Relaxed point defects in GaAlAc2O6 (P4/mmm)

Each is one defect in a periodic cell, named by the atoms that it adds and removes. Nearby atoms may have rearranged, and its site needn't be the most stable one. Unless it was free, the lattice is the bulk crystal's, which may come from another functional.

V in place of one Ac atom (Ac15Al8Ga8O48V, charge +2), relaxed in r2SCAN:
80
Lattice="-7.8063 -7.8063 0 7.8063 -7.8063 0 0 -7.8063 7.8076" pbc="T T T"
Ga -3.897 -11.69 0.003
O 0.282 -9.873 0.03
O 3.616 -9.882 0.043
Ga 0.028 -7.826 0.013
Ga 3.877 -7.829 0.014
Ga -0.001 -3.883 -0.001
Ga -0.018 -11.786 0.067
O -4.096 -9.615 0.145
Ga -3.875 -3.99 0.071
O 1.956 -3.958 0.071
O 0.199 -1.83 0.107
O -1.917 -7.991 0.199
O 5.818 -7.997 0.2
O 1.958 -12.526 0.523
V 1.871 -14.243 1.199
Ac 1.951 -5.891 1.895
O 0.556 -15.129 1.998
Ac -1.947 -13.647 1.987
O -3.833 -11.717 1.99
O -0.18 -11.711 2.029
O 4.106 -11.728 2.036
Ac -5.857 -9.823 2.02
Ac -1.912 -9.819 1.999
Ac 1.956 -9.829 2.028
Ac 5.816 -9.822 2
O 0.127 -7.829 1.989
O 3.785 -7.817 1.988
O -4.575 -7.188 1.987
Ac -1.951 -5.834 1.977
O -0.061 -3.9 1.99
O -1.853 -15.571 3.689
O -2.069 -7.756 3.66
O 0.016 -17.494 3.807
O -5.854 -11.712 3.792
O -3.92 -9.676 3.783
Al -0.011 -7.821 3.846
Al 3.92 -7.828 3.848
O -3.925 -13.675 3.88
Al -3.919 -11.719 3.872
Al 0.054 -11.744 3.885
Al 3.858 -11.746 3.89
O 1.956 -11.598 3.918
O -0.064 -9.752 3.883
O 3.97 -9.759 3.868
O 0.031 -5.869 3.869
Al 0.02 -3.917 3.877
Al 0.082 -15.515 3.993
Al 3.83 -15.51 4.019
O -2.013 -11.713 4.002
O 5.926 -11.718 4.016
O 1.953 -7.85 3.991
O -0.021 -13.624 4.065
O 3.941 -13.624 4.109
O 1.959 -15.634 4.198
Ac -5.841 -13.618 5.646
O -3.744 -15.672 5.719
O -0.186 -7.835 5.715
O 0.182 -19.525 5.827
Ac -1.894 -17.603 5.765
Ac 1.951 -17.521 5.838
O -0.158 -15.665 5.849
Ac -1.898 -13.615 5.795
Ac 1.95 -13.592 5.815
Ac 5.818 -13.609 5.807
O -4.078 -11.691 5.81
O 0.053 -11.62 5.825
O 3.848 -11.591 5.833
Ac -2.003 -9.805 5.767
Ac 1.953 -9.788 5.791
O 4.072 -15.69 5.859
Ga -3.748 -15.606 7.604
O -5.858 -15.318 7.597
Ga -0.169 -7.825 7.602
O -0.189 -21.537 7.745
O -1.953 -19.36 7.699
O 1.953 -15.471 7.671
O -3.644 -13.714 7.667
O -1.943 -11.537 7.702
O -0.114 -13.652 7.805
O 4.027 -13.654 7.792

V in place of one Ac atom (Ac15Al8Ga8O48V, atomic moments summing to 1.8 μB), relaxed in r2SCAN:
80
Lattice="-7.8063 -7.8063 0 7.8063 -7.8063 0 0 -7.8063 7.8076" pbc="T T T"
Ga 0.041 -15.577 0.026
Ga 0.039 -11.741 0.021
Ga 3.882 -11.734 0.033
O -0.191 -9.794 0.03
O 1.941 -7.997 0.014
Ga -3.924 -7.781 0.034
Ga 0.001 -7.819 0.005
O 3.697 -5.854 0.03
Ga 0.002 -3.889 0.006
O 1.941 -3.712 0.029
O -0.188 -1.913 0.032
O 0.428 -13.657 0.339
Ac -2.004 -5.856 1.936
O 0.03 -15.475 2.045
Ac -2.091 -13.661 1.962
O 0.012 -11.842 2.043
O -3.901 -11.689 2.016
O 4.037 -11.629 1.982
Ac 1.961 -9.807 1.964
Ac 5.839 -9.785 1.975
Ac -5.844 -9.704 1.967
Ac -1.968 -9.729 1.975
O -3.781 -7.89 1.984
O -0.003 -7.814 2.008
O 3.892 -7.825 2.015
Ac 1.899 -5.854 1.986
O -0.016 -3.897 2.008
V 1.086 -13.646 2.333
O 1.923 -15.292 3.727
O 1.918 -12.052 3.697
Al 3.875 -15.537 3.839
Al 3.877 -11.788 3.836
O 0.118 -17.544 3.895
O -1.967 -15.727 3.905
Al -0.039 -15.653 3.924
O -3.85 -13.66 3.913
O -0.154 -13.661 3.862
O 4.131 -13.663 3.9
O -5.867 -11.788 3.899
Al -3.934 -11.686 3.909
Al -0.045 -11.667 3.926
O -1.965 -11.594 3.918
O 5.879 -11.596 3.944
O 0.122 -9.779 3.897
O 3.75 -9.804 3.904
O -4.05 -9.715 3.908
O -1.924 -7.921 3.934
Al 0.005 -7.789 3.903
Al 3.871 -7.828 3.907
O 1.94 -7.725 3.909
O -0.081 -5.854 3.872
Al 0.004 -3.919 3.903
O 0.019 -19.59 5.828
Ac -1.979 -17.581 5.843
Ac 1.969 -17.576 5.844
O -3.903 -15.635 5.785
O 0.034 -15.615 5.778
O 3.834 -15.578 5.768
Ac 1.949 -13.663 5.809
Ac 5.839 -13.662 5.767
O -3.914 -11.687 5.786
O 0.053 -11.707 5.778
O 3.816 -11.746 5.763
Ac -1.979 -9.738 5.845
Ac 1.969 -9.743 5.847
O 0.009 -7.73 5.831
Ac -5.821 -13.661 5.888
Ac -1.993 -13.661 5.861
O -5.832 -15.878 7.746
O -3.96 -13.661 7.704
O -1.934 -11.841 7.748
O -1.935 -19.76 7.786
O 1.974 -19.246 7.754
O -3.707 -17.595 7.777
O 4.1 -17.533 7.78
Ga 3.888 -15.605 7.799
O -1.936 -15.479 7.762
O 5.874 -15.368 7.799
O 0.16 -13.661 7.794
Ga 3.887 -11.717 7.799

V in place of one Ac atom (Ac15Al8Ga8O48V, charge -2), loosely relaxed in r2SCAN:
80
Lattice="-7.8063 -7.8063 0 7.8063 -7.8063 0 0 -7.8063 7.8076" pbc="T T T"
Ga 0.031 -11.723 0.009
Ga 3.87 -11.74 0.044
O -0.176 -9.766 0.003
Ga -7.77 -7.786 0.015
Ga -3.937 -7.775 0.047
Ga 0.003 -7.809 0.003
O -1.944 -7.658 0.009
O 5.86 -7.631 0.001
Ga 0.003 -3.899 0.004
O 1.95 -3.721 0.034
O -0.172 -1.938 0.012
O 0.236 -13.656 0.069
O 0.017 -15.6 2.018
Ac -1.985 -13.66 1.972
O -3.882 -11.685 2.012
O -0.034 -11.701 2.014
O 4.014 -11.622 2.003
Ac 1.961 -9.827 1.971
Ac 5.855 -9.761 1.982
Ac -5.841 -9.685 1.976
Ac -1.957 -9.749 1.981
O -3.831 -7.898 2.005
O 0.025 -7.803 2.007
O 3.882 -7.829 2.011
Ac -2.05 -5.855 1.969
Ac 1.945 -5.851 1.977
O -0.02 -3.914 2.005
V 1.01 -13.63 2.137
O 0.062 -17.566 3.894
O -1.957 -15.689 3.898
Al 0.01 -15.612 3.906
O 1.948 -15.56 3.927
Al 3.868 -15.569 3.868
O -3.856 -13.66 3.914
O -5.858 -11.77 3.884
O 1.942 -11.786 3.866
Al 3.862 -11.761 3.862
Al -3.91 -11.701 3.906
Al 0.005 -11.71 3.905
O -1.954 -11.635 3.938
O 5.864 -11.642 3.935
O -3.97 -9.756 3.921
O 0.068 -9.755 3.903
O 3.825 -9.762 3.917
O -1.938 -7.876 3.899
Al 0.002 -7.798 3.902
Al 3.892 -7.813 3.906
O 1.949 -7.742 3.921
O -0.059 -5.856 3.893
Al -0.001 -3.914 3.897
O -0.103 -13.661 3.954
O 4.051 -13.664 3.952
O 0.016 -19.537 5.796
Ac -1.964 -17.568 5.83
Ac 1.959 -17.561 5.817
O -3.882 -15.622 5.791
O -0.017 -15.631 5.797
O 3.905 -15.607 5.792
Ac 1.958 -13.665 5.772
Ac 5.856 -13.664 5.815
O -3.917 -11.701 5.79
O 0.029 -11.691 5.797
O 3.857 -11.717 5.787
Ac -1.964 -9.752 5.834
Ac 1.96 -9.765 5.822
O -0.019 -7.783 5.803
Ac -5.83 -13.662 5.894
Ac -1.97 -13.666 5.852
O 1.96 -19.266 7.735
O -5.845 -15.855 7.707
O -3.974 -13.661 7.716
O -1.951 -19.69 7.763
O -3.724 -17.57 7.784
O 4.082 -17.558 7.789
O 1.95 -15.793 7.795
Ga 3.898 -15.615 7.804
O 0.177 -13.661 7.785
O 3.717 -13.661 7.794
O -1.943 -11.855 7.772
Ga 3.896 -11.708 7.805

V in place of one Ac atom (Ac15Al8Ga8O48V, charge -4, atomic moments summing to 3.3 μB), loosely relaxed in r2SCAN:
80
Lattice="-7.8063 -7.8063 0 7.8063 -7.8063 0 0 -7.8063 7.8076" pbc="T T T"
Ga 0.052 -11.764 0.032
Ga 3.851 -11.763 0.032
Ga -3.893 -11.713 0.008
O 0.049 -9.774 0.021
O 3.858 -9.773 0.017
Ga -0.004 -7.81 0.005
Ga 3.911 -7.809 0.003
Ga -0.006 -3.907 0.007
Ga 0.045 -15.575 0.052
Ga -3.948 -7.77 0.054
O 1.953 -7.755 0.147
O -1.93 -11.669 0.212
O -1.97 -3.862 0.207
Ac -1.842 -13.689 1.944
Ac -5.852 -9.676 1.944
Ac -2.052 -5.881 1.943
O -0.192 -15.719 2.033
O 0.272 -11.772 2.05
O 3.638 -11.77 2.049
O -4.112 -11.697 2.048
Ac -1.959 -9.762 1.959
Ac 1.954 -9.781 1.957
Ac 5.862 -9.765 1.96
O -3.707 -7.909 2.032
O -0.165 -7.796 2.042
O 4.075 -7.795 2.041
Ac 1.952 -5.837 1.973
O 0.214 -3.889 2.051
V 1.959 -13.173 2.512
O -1.928 -11.769 3.672
O 5.831 -11.77 3.669
O 1.952 -7.852 3.724
O 1.951 -15.752 3.824
O -0.049 -17.583 3.906
Al 0.048 -15.609 3.871
Al 3.855 -15.607 3.869
O -3.93 -13.66 3.888
O 0.087 -13.676 3.878
O 3.818 -13.678 3.873
Al -3.906 -11.717 3.895
Al -0.001 -11.702 3.9
Al 3.909 -11.702 3.9
O -3.854 -9.776 3.906
O -0.057 -9.77 3.856
O 3.963 -9.768 3.859
Al -0.012 -7.8 3.882
Al 3.917 -7.799 3.88
O 0.03 -5.855 3.892
Al 0.004 -3.912 3.896
O -1.932 -15.572 4.026
O -1.967 -7.764 4.027
O -5.853 -11.699 4.108
O 1.955 -11.586 4.172
O -0.229 -19.503 5.732
O -4.018 -15.642 5.711
O 0.125 -15.616 5.75
O 3.774 -15.614 5.747
O -3.675 -11.696 5.732
O -0.222 -11.715 5.737
O 4.126 -11.717 5.737
O 0.12 -7.836 5.713
Ac -1.944 -17.556 5.841
Ac 1.951 -17.56 5.818
Ac -1.953 -13.676 5.818
Ac 1.952 -13.675 5.8
Ac 5.859 -13.676 5.816
Ac -1.951 -9.745 5.838
Ac -5.849 -13.7 5.907
Ac 1.952 -9.723 5.86
O 1.951 -19.497 7.484
O -0.152 -21.482 7.648
O 1.954 -11.767 7.597
O -1.955 -15.679 7.665
O 5.86 -15.681 7.664
O -3.754 -13.677 7.655
O -3.915 -17.572 7.784
O -5.854 -15.726 7.755
O -0.059 -13.663 7.802
O 3.967 -13.663 7.8
O 0.013 -9.765 7.788

V in place of one Ac atom (Ac15Al8Ga8O48V, charge -3, atomic moments summing to 4.3 μB), relaxed in r2SCAN:
80
Lattice="-7.8063 -7.8063 0 7.8063 -7.8063 0 0 -7.8063 7.8076" pbc="T T T"
O -1.948 -11.913 0.008
O -0.209 -9.761 0.004
Ga 0.002 -7.807 0.003
O -1.942 -7.629 0.017
O 5.859 -7.601 0.027
O 3.688 -5.854 0.003
Ga 0.002 -3.901 0.004
O 1.947 -3.684 0.016
O -0.208 -1.947 0.004
Ga 3.866 -11.743 0.056
Ga -3.94 -7.772 0.056
O 0.051 -15.658 2.04
Ac -2.027 -13.658 1.989
V 0.961 -13.659 1.987
O -3.901 -11.707 2.032
O 0.034 -11.663 2.039
O 3.989 -11.623 2.029
Ac 1.957 -9.836 1.98
Ac 5.858 -9.765 1.982
Ac -5.846 -9.679 1.982
Ac -1.951 -9.749 1.983
O -3.831 -7.894 2.029
O 0.02 -7.795 2.026
O 3.886 -7.806 2.032
Ac -2.062 -5.853 1.981
Ac 1.925 -5.852 1.979
O -0.003 -3.917 2.025
O 0.043 -17.575 3.903
O -1.944 -15.66 3.882
Al 0.019 -15.631 3.915
Al 3.87 -15.578 3.882
O -3.859 -13.66 3.909
O -0.024 -13.661 3.941
O 4.015 -13.661 3.95
O -5.86 -11.771 3.9
Al -3.913 -11.702 3.906
O -1.943 -11.661 3.9
Al 0.019 -11.69 3.915
Al 3.869 -11.744 3.881
O 5.859 -11.653 3.916
O -3.95 -9.769 3.912
O 0.044 -9.746 3.905
O 3.855 -9.746 3.911
O -1.946 -7.862 3.898
Al -0.006 -7.8 3.903
Al 3.892 -7.812 3.907
O 1.947 -7.743 3.918
O -0.061 -5.855 3.903
Al -0.006 -3.909 3.901
O 1.956 -15.634 3.989
O 1.955 -11.687 3.974
Ac 1.956 -13.662 5.737
O -0.008 -19.508 5.773
Ac -1.97 -17.559 5.827
Ac 1.965 -17.561 5.813
O -3.88 -15.622 5.769
O -0.033 -15.629 5.785
O 3.927 -15.611 5.783
Ac 5.866 -13.663 5.826
O -3.898 -11.7 5.769
O -0.014 -11.693 5.785
O 3.908 -11.711 5.783
Ac -1.97 -9.761 5.827
Ac 1.964 -9.761 5.814
O -0.026 -7.815 5.775
Ac -5.825 -13.662 5.893
Ac -1.963 -13.662 5.855
O 0.222 -21.467 7.738
O 1.957 -19.249 7.725
O -5.849 -15.877 7.711
O -3.963 -13.661 7.693
Ga 0.023 -19.517 7.8
O -3.698 -17.565 7.799
O 4.108 -17.563 7.801
O 1.947 -15.831 7.804
Ga -7.783 -15.609 7.801
Ga 3.891 -15.617 7.803
O 0.213 -13.661 7.78
O -1.943 -11.885 7.806
Ga 3.891 -11.704 7.803

V in place of one Ac atom (Ac15Al8Ga8O48V, charge -1, atomic moments summing to 2.7 μB), loosely relaxed in r2SCAN:
80
Lattice="-7.8063 -7.8063 0 7.8063 -7.8063 0 0 -7.8063 7.8076" pbc="T T T"
Ga 0.03 -15.566 0.013
O -1.958 -11.833 0.02
Ga 0.03 -11.754 0.013
Ga 3.868 -11.743 0.033
O 1.941 -7.954 0.005
Ga -3.938 -7.772 0.033
Ga -0.005 -7.819 0.01
Ga 3.89 -7.813 0.006
O 5.848 -7.681 0.021
Ga -0.006 -3.889 0.01
Ga 3.89 -3.895 0.006
O 1.94 -3.756 0.005
O -0.137 -9.785 0.124
O 3.754 -5.854 0.068
O -0.137 -1.922 0.125
O 0.078 -15.381 2.012
Ac -1.982 -13.66 1.96
O 0.076 -11.94 2.011
O -3.921 -11.646 2.011
O 3.977 -11.609 1.998
Ac 1.955 -9.842 1.956
Ac 5.829 -9.776 1.971
Ac -5.851 -9.677 1.956
Ac -1.978 -9.74 1.97
O -3.83 -7.905 1.998
O 3.886 -7.87 2.011
O -0.007 -7.724 2.008
Ac -2.024 -5.854 1.964
Ac 1.919 -5.855 1.993
O -0.007 -3.985 2.007
V 1.365 -13.659 2.579
O 0.081 -17.53 3.781
O -3.853 -13.661 3.844
O 0.08 -9.791 3.782
O -1.949 -15.685 3.875
Al -0.026 -15.639 3.913
Al 3.889 -15.558 3.873
O 1.946 -15.425 3.853
O 4.057 -13.661 3.887
O 1.946 -11.896 3.855
O -5.863 -11.767 3.904
Al 3.888 -11.763 3.872
Al -3.921 -11.698 3.896
Al -0.027 -11.682 3.913
O -1.949 -11.636 3.875
O 5.864 -11.627 3.907
O 3.807 -9.78 3.947
O -4 -9.735 3.948
O -1.942 -7.888 3.907
Al -0.001 -7.807 3.895
Al 3.885 -7.817 3.897
O 1.944 -7.748 3.903
Al -0.001 -3.902 3.895
O -0.088 -13.661 4.014
O -0.054 -5.854 3.983
O -0.021 -19.391 5.776
Ac -1.975 -17.579 5.845
Ac 1.962 -17.574 5.824
O 0.002 -15.715 5.791
O -3.888 -15.576 5.775
O 3.877 -15.556 5.796
Ac 5.866 -13.66 5.821
O 3.878 -11.766 5.795
O -3.889 -11.746 5.775
O 0.001 -11.607 5.791
Ac -1.975 -9.742 5.846
Ac 1.962 -9.748 5.824
O -0.021 -7.931 5.776
Ac -5.838 -13.661 5.889
Ac -1.987 -13.66 5.861
Ac 1.968 -13.66 5.853
O 0.05 -21.466 7.562
O 1.954 -19.329 7.704
O -3.777 -17.561 7.749
O 4.029 -17.567 7.749
O -5.852 -15.799 7.705
O 0.132 -13.66 7.719
O -1.947 -15.504 7.787
O -3.94 -13.661 7.759
O -1.947 -11.816 7.787

V in place of one Ac atom (Ac15Al8Ga8O48V, charge +1, atomic moments summing to 0.9 μB), relaxed in r2SCAN:
80
Lattice="-7.8063 -7.8063 0 7.8063 -7.8063 0 0 -7.8063 7.8076" pbc="T T T"
Ga 0.047 -11.727 0.023
Ga 3.882 -11.734 0.036
O -0.189 -9.797 0.038
O 1.94 -7.983 0.014
Ga -7.758 -7.782 0.024
Ga -3.927 -7.778 0.036
Ga 0.001 -7.819 0.005
O 3.706 -5.853 0.035
Ga 0.003 -3.889 0.006
O 1.939 -3.723 0.031
O -0.184 -1.91 0.04
O 0.55 -13.66 0.485
Ac -1.991 -5.858 1.92
Ac -2.144 -13.658 1.964
O -3.901 -11.685 2.018
O 4.062 -11.629 1.976
Ac 1.969 -9.784 1.959
Ac 5.838 -9.793 1.969
Ac -5.833 -9.724 1.965
Ac -1.976 -9.717 1.971
O -3.77 -7.891 1.978
O -0.003 -7.816 2.007
O 3.89 -7.825 2.018
Ac 1.884 -5.852 1.983
O -0.021 -3.894 2.007
O 0.03 -15.425 2.062
O -0.026 -11.872 2.064
V 1.03 -13.636 2.376
O 1.874 -12.188 3.581
O 1.895 -15.197 3.672
Al 3.888 -15.522 3.827
O -0.182 -13.664 3.841
Al 3.918 -11.802 3.822
O 0.134 -17.541 3.894
O -1.968 -15.739 3.903
Al -0.056 -15.679 3.935
O -3.856 -13.66 3.922
O 4.164 -13.662 3.885
O -5.868 -11.788 3.898
Al -3.943 -11.677 3.914
O -1.98 -11.579 3.932
Al -0.09 -11.636 3.932
O 0.137 -9.782 3.898
O 3.725 -9.831 3.896
O -4.074 -9.693 3.905
O -1.916 -7.93 3.94
Al 0.009 -7.783 3.903
Al 3.865 -7.835 3.91
O 1.939 -7.726 3.912
O -0.079 -5.854 3.864
Al 0.009 -3.925 3.903
O 5.89 -11.586 3.957
O 3.784 -11.758 5.74
O 0.037 -19.62 5.847
O -3.901 -15.653 5.783
O 0.044 -15.612 5.772
O 3.819 -15.569 5.756
Ac 1.949 -13.667 5.822
Ac 5.841 -13.665 5.756
O -3.925 -11.67 5.789
O 0.079 -11.719 5.759
O 0.021 -7.699 5.847
Ac -1.981 -17.582 5.851
Ac 1.974 -17.582 5.856
Ac -5.801 -13.66 5.867
Ac -2.003 -13.663 5.872
Ac -1.989 -9.73 5.852
Ac 1.975 -9.736 5.859
O -3.939 -13.66 7.681
O -1.931 -11.823 7.729
O -1.915 -19.783 7.782
O 1.974 -19.235 7.776
O -3.706 -17.609 7.771
O 4.101 -17.52 7.78
O -5.831 -15.886 7.753
Ga 3.887 -15.599 7.796
O -1.936 -15.496 7.754
O 5.894 -15.346 7.807
O 0.141 -13.661 7.793
Ga 3.884 -11.721 7.793
